Relaxed surfaces of InTiNb2O6 (P63/mcm)

Miller indices refer to the conventional cell with roughly a = 5.1 Å, c = 10.8 Å. A slab's termination, or an adsorbate's site, needn't be the most stable one. Unless it was free, the lattice is the bulk crystal's, which may come from another functional.

A (0001) slab (4 In, 8 Nb, 24 O and 4 Ti atoms), relaxed in r2SCAN:
40
Lattice="5.0249 0 0 0 8.7033 0 0 0 25.8747" pbc="T T F"
In 4.903 0 7.091
O 3.397 0 8.982
O 0.798 1.389 8.97
O 3.374 2.795 9.016
O 0.901 4.352 8.977
O 3.374 5.909 9.016
O 0.798 7.314 8.97
Ti 2.597 4.352 9.998
Ti 0.002 0 10.124
Nb 2.439 1.441 10.198
Nb 0.017 2.975 10.173
Nb 0.017 5.728 10.173
Nb 2.439 7.262 10.198
O 3.412 0 11.437
O 0.764 1.388 11.441
O 3.322 2.943 11.419
O 0.965 4.352 11.424
O 3.322 5.761 11.419
O 0.764 7.315 11.441
In 2.563 4.352 12.91
In 4.975 0 12.965
O 1.748 2.963 14.434
O 4.126 4.352 14.437
O 1.748 5.74 14.434
O 1.547 0 14.45
O 4.215 1.409 14.456
O 4.215 7.294 14.456
Nb 2.495 1.377 15.702
Nb 0.073 2.91 15.677
Nb 0.073 5.793 15.677
Nb 2.495 7.327 15.702
Ti 2.51 4.352 15.751
Ti 4.94 0 15.877
O 1.612 0 16.897
O 4.164 1.557 16.859
O 1.714 2.963 16.905
O 4.141 4.352 16.893
O 1.714 5.741 16.905
O 4.164 7.146 16.859
In 2.635 4.352 18.783

A (0001) slab (2 In, 4 Nb, 12 O and 2 Ti atoms), relaxed in r2SCAN with the first 10 atoms held:
20
Lattice="5.0249 0 0 -2.5124 4.3517 0 0 0 24.3603" pbc="T T F"
Ti 0 0 10.164
Nb 2.512 1.451 10.164
Nb 0 2.901 10.164
O 3.402 0 11.423
O 0.811 1.405 11.423
O -1.701 2.946 11.423
In 0 0 12.937
O 1.623 0 14.452
O -0.811 1.405 14.452
O 1.701 2.946 14.452
In 0 0 7.143
O 3.399 0 8.949
O 0.813 1.408 8.949
O -1.7 2.944 8.949
Nb 2.512 1.451 15.678
Nb 0 2.901 15.678
Ti 0 0 15.932
O 1.705 0 16.86
O -0.853 1.477 16.86
O 1.66 2.875 16.86
